Relaxed structures from a DFT study of Ti(C2H4)Cl3 adsorbed on Al-terminated γ-TiAl(110)

They can include metastable forms and reference structures, such as a clean host or a free molecule. Learned potentials proposed many of the starting structures, and made any amorphous part.

A slab (Al48C2Cl3H4Ti37), relaxed in rev-vdW-DF2 with the first 48 atoms held:
94
Lattice="12.1905 0 0 -4.0635 11.2331 0 0 0 25" pbc="T T F"
Al 0 1.404 6
Al 4.064 1.404 6
Al 8.127 1.404 6
Al 0 4.212 6
Al 4.064 4.212 6
Al 8.127 4.212 6
Al 0 7.021 6
Al 4.064 7.021 6
Al 8.127 7.021 6
Al 0 9.829 6
Al 4.064 9.829 6
Al 8.127 9.829 6
Ti 2.032 0 7.404
Ti 6.095 0 7.404
Ti 10.159 0 7.404
Ti 2.032 2.808 7.404
Ti 6.095 2.808 7.404
Ti 10.159 2.808 7.404
Ti -2.032 5.617 7.404
Ti 2.032 5.617 7.404
Ti 6.095 5.617 7.404
Ti -2.032 8.425 7.404
Ti 2.032 8.425 7.404
Ti 6.095 8.425 7.404
Al 0 1.404 8.808
Al 4.064 1.404 8.808
Al 8.127 1.404 8.808
Al 0 4.212 8.808
Al 4.064 4.212 8.808
Al 8.127 4.212 8.808
Al 0 7.021 8.808
Al 4.064 7.021 8.808
Al 8.127 7.021 8.808
Al 0 9.829 8.808
Al 4.064 9.829 8.808
Al 8.127 9.829 8.808
Ti 2.032 0 10.212
Ti 6.095 0 10.212
Ti 10.159 0 10.212
Ti 2.032 2.808 10.212
Ti 6.095 2.808 10.212
Ti 10.159 2.808 10.212
Ti -2.032 5.617 10.212
Ti 2.032 5.617 10.212
Ti 6.095 5.617 10.212
Ti -2.032 8.425 10.212
Ti 2.032 8.425 10.212
Ti 6.095 8.425 10.212
Al 4.064 1.407 11.629
Al 8.122 1.412 11.607
Al 0.006 4.219 11.637
Al 4.063 4.212 11.626
Al 8.122 4.221 11.62
Al 0.013 7.008 11.631
Al 4.069 7.03 11.639
Al 8.12 7.036 11.637
Al 0.012 9.833 11.622
Al 4.057 9.819 11.621
Al 8.121 9.815 11.631
Al -0.007 1.394 11.656
Ti 6.106 0 13.046
Ti 6.093 2.82 13.025
Ti 10.156 2.821 13.014
Ti 6.086 5.64 13.043
Ti 10.138 5.634 13.046
Ti -1.95 8.418 13.037
Ti 2.011 8.419 13.043
Ti -2.004 11.211 13.016
Ti 6.044 11.209 12.984
Ti 2.023 2.813 13.051
Ti 2.087 5.63 13.071
Ti 6.054 8.435 13.166
Al 8.141 1.436 14.311
Al -0.001 4.231 14.346
Al 4.066 4.192 14.349
Al 8.124 4.206 14.334
Al 4.053 1.399 14.355
Al 0.017 7.006 14.384
Al 8.185 7.003 14.448
Al 0.014 9.835 14.383
Al 8.173 9.778 14.421
Al 0.03 1.423 14.542
Al 4.038 7.025 14.545
Al 3.989 9.864 14.451
Ti 6.211 8.621 15.892
C 11.815 0.539 16.356
C 7.854 10.246 16.465
H 10.786 0.873 16.562
H -3.305 9.935 16.716
Cl 4.591 10.221 16.725
Cl 4.568 6.96 16.81
Cl 7.9 7.111 16.779
H 0.299 1.033 17.079
H 7.269 9.87 17.341

A slab (Al48C2Cl3H4Ti37), relaxed in rev-vdW-DF2 with the first 48 atoms held:
94
Lattice="12.1905 0 0 -4.0635 11.2331 0 0 0 25" pbc="T T F"
Al 0 1.404 6
Al 4.064 1.404 6
Al 8.127 1.404 6
Al 0 4.212 6
Al 4.064 4.212 6
Al 8.127 4.212 6
Al 0 7.021 6
Al 4.064 7.021 6
Al 8.127 7.021 6
Al 0 9.829 6
Al 4.064 9.829 6
Al 8.127 9.829 6
Ti 2.032 0 7.404
Ti 6.095 0 7.404
Ti 10.159 0 7.404
Ti 2.032 2.808 7.404
Ti 6.095 2.808 7.404
Ti 10.159 2.808 7.404
Ti -2.032 5.617 7.404
Ti 2.032 5.617 7.404
Ti 6.095 5.617 7.404
Ti -2.032 8.425 7.404
Ti 2.032 8.425 7.404
Ti 6.095 8.425 7.404
Al 0 1.404 8.808
Al 4.064 1.404 8.808
Al 8.127 1.404 8.808
Al 0 4.212 8.808
Al 4.064 4.212 8.808
Al 8.127 4.212 8.808
Al 0 7.021 8.808
Al 4.064 7.021 8.808
Al 8.127 7.021 8.808
Al 0 9.829 8.808
Al 4.064 9.829 8.808
Al 8.127 9.829 8.808
Ti 2.032 0 10.212
Ti 6.095 0 10.212
Ti 10.159 0 10.212
Ti 2.032 2.808 10.212
Ti 6.095 2.808 10.212
Ti 10.159 2.808 10.212
Ti -2.032 5.617 10.212
Ti 2.032 5.617 10.212
Ti 6.095 5.617 10.212
Ti -2.032 8.425 10.212
Ti 2.032 8.425 10.212
Ti 6.095 8.425 10.212
Al 0.002 1.402 11.638
Al 8.117 1.413 11.642
Al -0.001 4.22 11.64
Al 4.071 4.196 11.635
Al 8.119 4.195 11.648
Al -0.002 7.011 11.64
Al 4.067 7.021 11.615
Al 8.126 7.019 11.622
Al 0.001 9.825 11.625
Al 4.059 9.834 11.616
Al 8.13 9.838 11.633
Al 4.068 1.41 11.653
Ti 10.142 0.02 13.049
Ti 2.009 2.804 13.042
Ti 6.1 5.593 13.016
Ti -2.046 8.417 13.037
Ti 2.044 8.423 13.028
Ti 6.098 8.431 13.014
Ti 2.065 0.007 13.065
Ti 6.071 0.017 13.06
Ti 10.186 2.818 13.066
Ti 2.072 5.603 13.053
Ti 10.108 5.6 13.077
Ti 6.062 2.782 13.168
Al 0.005 7.001 14.347
Al 4.086 7.036 14.324
Al 8.106 7.038 14.343
Al -0.002 9.787 14.331
Al 4.073 9.811 14.317
Al 8.122 9.844 14.35
Al 0.01 1.4 14.391
Al 0.014 4.222 14.389
Al 8.178 1.4 14.47
Al 4.036 4.229 14.485
Al 8.126 4.213 14.542
Al 4.025 1.382 14.612
Ti 5.93 2.597 16.125
H 4.009 0.182 16.743
Cl 7.754 1.018 16.703
C 4.087 1.275 16.834
Cl 7.628 4.313 16.822
Cl 4.308 4.422 16.753
H 3.09 1.733 16.909
C 5.047 1.7 17.857
H 5.651 0.916 18.319
H 4.729 2.473 18.561

A slab (Al48C2Cl3H4Ti37), relaxed in rev-vdW-DF2 with the first 48 atoms held:
94
Lattice="12.1905 0 0 -4.0635 11.2331 0 0 0 25" pbc="T T F"
Al 0 1.404 6
Al 4.064 1.404 6
Al 8.127 1.404 6
Al 0 4.212 6
Al 4.064 4.212 6
Al 8.127 4.212 6
Al 0 7.021 6
Al 4.064 7.021 6
Al 8.127 7.021 6
Al 0 9.829 6
Al 4.064 9.829 6
Al 8.127 9.829 6
Ti 2.032 0 7.404
Ti 6.095 0 7.404
Ti 10.159 0 7.404
Ti 2.032 2.808 7.404
Ti 6.095 2.808 7.404
Ti 10.159 2.808 7.404
Ti -2.032 5.617 7.404
Ti 2.032 5.617 7.404
Ti 6.095 5.617 7.404
Ti -2.032 8.425 7.404
Ti 2.032 8.425 7.404
Ti 6.095 8.425 7.404
Al 0 1.404 8.808
Al 4.064 1.404 8.808
Al 8.127 1.404 8.808
Al 0 4.212 8.808
Al 4.064 4.212 8.808
Al 8.127 4.212 8.808
Al 0 7.021 8.808
Al 4.064 7.021 8.808
Al 8.127 7.021 8.808
Al 0 9.829 8.808
Al 4.064 9.829 8.808
Al 8.127 9.829 8.808
Ti 2.032 0 10.212
Ti 6.095 0 10.212
Ti 10.159 0 10.212
Ti 2.032 2.808 10.212
Ti 6.095 2.808 10.212
Ti 10.159 2.808 10.212
Ti -2.032 5.617 10.212
Ti 2.032 5.617 10.212
Ti 6.095 5.617 10.212
Ti -2.032 8.425 10.212
Ti 2.032 8.425 10.212
Ti 6.095 8.425 10.212
Al 0.005 1.411 11.634
Al 4.057 1.389 11.62
Al 8.121 1.424 11.617
Al 0.008 4.218 11.639
Al 4.066 4.216 11.628
Al 8.116 4.229 11.64
Al 0.003 7.034 11.648
Al 4.078 7.01 11.621
Al -0.007 9.805 11.647
Al 4.07 9.842 11.606
Al 8.122 9.828 11.62
Al 8.127 7.004 11.654
Ti 6.097 0 13.016
Ti 10.14 0.03 13.006
Ti 6.046 2.824 13.036
Ti 2.051 5.618 13.017
Ti 2.127 8.426 13.031
Ti 6.078 8.428 13.023
Ti -2.035 11.194 13.047
Ti 2.069 2.802 13.051
Ti 10.159 2.856 13.058
Ti -1.966 5.626 13.103
Ti -2.093 8.401 13.144
Ti 6.043 5.598 13.189
Al 0 1.424 14.342
Al 4.056 1.356 14.341
Al 8.115 1.408 14.31
Al 0.038 9.795 14.349
Al 4.072 9.871 14.321
Al 8.047 9.887 14.317
Al 0.052 4.219 14.393
Al 8.13 4.165 14.435
Al 0.112 7.041 14.354
Al 3.993 4.18 14.531
Al 7.996 7.027 14.496
Al 4.009 7.051 14.485
Ti 6.104 5.643 15.954
C 9.212 7.123 16.194
H 9.756 6.192 16.382
H -2.378 8.017 16.379
C 7.773 7.122 16.625
Cl 4.406 4.047 16.827
Cl 7.762 4.021 16.752
Cl 4.574 7.319 16.784
H 7.363 8.128 16.787
H 7.589 6.494 17.521
